Relaxed point defects in TaTi3Ni12 (Im-3m)

Each is one defect in a periodic cell, named by the atoms that it adds and removes. Nearby atoms may have rearranged, and its site needn't be the most stable one. Unless it was free, the lattice is the bulk crystal's, which may come from another functional.

One Ti vacancy (Ni48Ta4Ti11), relaxed in r2SCAN:
63
Lattice="7.1833 7.1833 0 0 -7.1833 7.1833 7.1833 0 -7.1833" pbc="T T T"
Ni 7.183 1.821 -5.362
Ni 5.396 -1.79 -3.592
Ni 8.97 -1.79 -3.592
Ti 3.592 0 -3.592
Ti 7.183 0.02 -3.592
Ni 5.409 1.805 -3.592
Ni 8.958 1.805 -3.592
Ta 10.758 3.592 -3.592
Ni 5.396 -3.592 -1.79
Ni 8.97 -3.592 -1.79
Ni 3.593 -1.787 -1.787
Ni 7.183 -1.804 -1.804
Ni 10.774 -1.787 -1.787
Ni 1.804 0 -1.802
Ni 5.379 0 -1.802
Ni 8.988 0 -1.802
Ni 12.562 0 -1.802
Ni 3.591 1.787 -1.787
Ni 7.183 1.821 -1.821
Ni 10.776 1.787 -1.787
Ni 5.409 3.592 -1.805
Ni 8.958 3.592 -1.805
Ni 7.183 5.362 -1.821
Ti 3.592 -3.592 0
Ti 7.183 -3.592 0.02
Ni 1.804 -1.802 0
Ni 5.379 -1.802 0
Ni 8.988 -1.802 0
Ni 12.562 -1.802 0
Ta 0 0 0
Ti 3.592 0 0
Ta 7.183 0 0
Ti 10.775 0 0
Ni 1.804 1.802 0
Ni 5.379 1.802 0
Ni 8.988 1.802 0
Ni 12.562 1.802 0
Ti 3.592 3.592 0
Ti 7.183 3.592 -0.02
Ni 5.409 -3.592 1.805
Ni 8.958 -3.592 1.805
Ni 0 -1.804 1.804
Ni 3.591 -1.787 1.787
Ni 7.183 -1.821 1.821
Ni 10.776 -1.787 1.787
Ni 1.804 0 1.802
Ni 5.379 0 1.802
Ni 8.988 0 1.802
Ni 12.562 0 1.802
Ni 3.593 1.787 1.787
Ni 7.183 1.804 1.804
Ni 10.774 1.787 1.787
Ni 5.396 3.592 1.79
Ni 8.97 3.592 1.79
Ti 0 -3.592 3.592
Ta 3.609 -3.592 3.592
Ni 5.409 -1.805 3.592
Ni 8.958 -1.805 3.592
Ti 3.592 0 3.592
Ti 7.183 -0.02 3.592
Ni 5.396 1.79 3.592
Ni 8.97 1.79 3.592
Ni 0 -5.379 5.379

One Ta vacancy (Ni48Ta3Ti12), relaxed in r2SCAN:
63
Lattice="7.1833 7.1833 0 0 -7.1833 7.1833 7.1833 0 -7.1833" pbc="T T T"
Ni 5.403 0 -5.403
Ni 7.183 1.78 -5.403
Ni 5.395 -1.789 -3.592
Ni 8.972 -1.789 -3.592
Ti 3.592 0 -3.592
Ti 7.183 0 -3.622
Ni 5.395 1.789 -3.592
Ni 8.972 1.789 -3.592
Ti 7.183 3.592 -3.592
Ta 10.775 3.592 -3.592
Ni 5.395 -3.592 -1.789
Ni 8.972 -3.592 -1.789
Ni 3.591 -1.789 -1.789
Ni 7.183 -1.801 -1.801
Ni 10.776 -1.789 -1.789
Ni 1.78 0 -1.78
Ni 5.382 0 -1.801
Ni 8.985 0 -1.801
Ni 3.591 1.789 -1.789
Ni 7.183 1.801 -1.801
Ni 10.776 1.789 -1.789
Ni 5.395 3.592 -1.789
Ni 8.972 3.592 -1.789
Ni 7.183 5.403 -1.78
Ni 5.403 -5.403 0
Ti 3.592 -3.592 0
Ti 7.183 -3.622 0
Ni 1.78 -1.78 0
Ni 5.382 -1.801 0
Ni 8.985 -1.801 0
Ti 3.561 0 0
Ta 7.183 0 0
Ti 10.805 0 0
Ni 1.78 1.78 0
Ni 5.382 1.801 0
Ni 8.985 1.801 0
Ti 3.592 3.592 0
Ti 7.183 3.622 0
Ni 5.403 5.403 0
Ni 5.395 -3.592 1.789
Ni 8.972 -3.592 1.789
Ni 0 -1.78 1.78
Ni 3.591 -1.789 1.789
Ni 7.183 -1.801 1.801
Ni 10.776 -1.789 1.789
Ni 1.78 0 1.78
Ni 5.382 0 1.801
Ni 8.985 0 1.801
Ni 3.591 1.789 1.789
Ni 7.183 1.801 1.801
Ni 10.776 1.789 1.789
Ni 5.395 3.592 1.789
Ni 8.972 3.592 1.789
Ti 0 -3.592 3.592
Ta 3.592 -3.592 3.592
Ni 5.395 -1.789 3.592
Ni 8.972 -1.789 3.592
Ti 3.592 0 3.592
Ti 7.183 0 3.622
Ni 5.395 1.789 3.592
Ni 8.972 1.789 3.592
Ni 0 -5.403 5.403
Ni 5.403 0 5.403

One Ni vacancy (Ni47Ta4Ti12), relaxed in r2SCAN:
63
Lattice="7.1833 7.1833 0 0 -7.1833 7.1833 7.1833 0 -7.1833" pbc="T T T"
Ta 7.183 0.074 -7.11
Ni 7.183 -1.787 -5.379
Ti 7.183 0.081 -3.676
Ti 7.183 3.499 -3.684
Ti 7.183 -3.587 -3.587
Ni 5.403 -1.78 -3.589
Ni 8.964 -1.78 -3.589
Ni 5.363 1.784 -3.569
Ni 9.003 1.784 -3.569
Ta 10.787 3.595 -3.588
Ni 7.183 -5.379 -1.787
Ni 5.403 -3.589 -1.78
Ni 8.964 -3.589 -1.78
Ni 3.589 -1.788 -1.788
Ni 7.183 -1.802 -1.802
Ni 10.778 -1.788 -1.788
Ni 5.387 -0.001 -1.81
Ni 8.979 -0.001 -1.81
Ni 3.59 1.788 -1.788
Ni 7.183 1.802 -1.82
Ni 10.777 1.788 -1.788
Ni 5.406 3.593 -1.798
Ni 8.961 3.593 -1.798
Ni 7.183 5.387 -1.796
Ni 8.975 7.181 -1.794
Ni 5.387 -1.81 -0.001
Ni 8.979 -1.81 -0.001
Ti 3.605 -0.002 -0.002
Ta 7.183 -0.004 -0.004
Ti 10.762 -0.002 -0.002
Ni 1.832 1.802 -0.019
Ni 5.39 1.805 -0.006
Ni 8.977 1.805 -0.006
Ni 12.534 1.802 -0.019
Ti 3.608 3.596 -0.004
Ti 7.183 3.595 -0.005
Ti 10.759 3.596 -0.004
Ni 5.392 5.389 -0.002
Ni 8.975 5.389 -0.002
Ti 7.183 -3.676 0.081
Ni 5.363 -3.569 1.784
Ni 9.003 -3.569 1.784
Ni 3.59 -1.788 1.788
Ni 7.183 -1.82 1.802
Ni 10.777 -1.788 1.788
Ni 1.832 -0.019 1.802
Ni 5.39 -0.006 1.805
Ni 8.977 -0.006 1.805
Ni 12.534 -0.019 1.802
Ni 3.612 1.789 1.789
Ni 7.183 1.803 1.803
Ni 10.754 1.789 1.789
Ni 5.407 3.598 1.789
Ni 8.96 3.598 1.789
Ta 3.58 -3.588 3.595
Ni 5.406 -1.798 3.593
Ni 8.961 -1.798 3.593
Ti 3.608 -0.004 3.596
Ti 7.183 -0.005 3.595
Ti 10.759 -0.004 3.596
Ni 5.407 1.789 3.598
Ni 8.96 1.789 3.598
Ni 5.392 -0.002 5.389
